Ba2La2Zr3TiN10 (I4mm)

Ba2La2Zr3TiN10 was modelled from BaLaTi2O5 (P4/mmm; itself a constructed crystal) by replacing O by N, then replacing 75% of the Ti by Zr in an ordered pattern.

How was it computed?
Structure relaxed by r2SCAN in the program VASP. Relaxed separately: PBEsol (VASP) and the machine-learned potential PET-MAD-S 1.6.

Computing times, on virtual CPUs of a shared Intel Xeon server
Method | k-points | One run
r2SCAN (VASP) | 5×5×5 | 3.3 min on 16 CPUs
PBEsol (VASP) | 5×5×5 | 2.4 min on 12 CPUs
TASK (VASP) | 5×5×5 | 37 min on 4 CPUs
PET-MAD-S 1.6 | n/a | under 1 s on 1 CPU
One run is the wall time to compute the 18-atom cell from scratch, at fixed geometry with those k-points, plus any analysis of its bands, orbitals and charges, which differs between methods.

The density of states is a broadened average over interpolated bands, and can be 20% or more from the value at the Fermi level itself.

Where are the atoms?
data_Ba2La2Zr3TiN10
_symmetry_space_group_name_H-M 'I4mm'
_symmetry_Int_Tables_number 107
_cell_length_a 5.819
_cell_length_b 5.819
_cell_length_c 16.812
_cell_angle_alpha 90
_cell_angle_beta 90
_cell_angle_gamma 90
loop_
_atom_site_label
_atom_site_fract_x
_atom_site_fract_y
_atom_site_fract_z
N1 0 0 0.9937
N2 0 0 0.4987
N3 0.2488 0.2488 0.1556
N4 0.2588 0.2588 0.3506
Zr1 0 0 0.1178
Zr2 0 0 0.621
Zr3 0 0 0.3783
Ti1 0 0 0.8799
Ba1 0 0.5 0.4929
La1 0 0.5 0.2501

What does the calculation predict?
Method | Formation energy (eV/atom) | Volume per atom (Å³) | Bulk modulus (GPa) | Density of states within 0.4 eV of E_F (states/eV per atom)
r2SCAN | −1.357 | 15.81 | n/a | 0.55
PBEsol | −1.251 | 15.40 | n/a | 0.55
PET-MAD-S 1.6 | −1.379 | 15.72 | 135 | n/a

It has no band gap in r2SCAN, and the states at the Fermi level are mainly N p.

What is known of its stability?
At 0 K, PET-MAD-S 1.6 finds no imaginary vibration in a supercell of 72 atoms.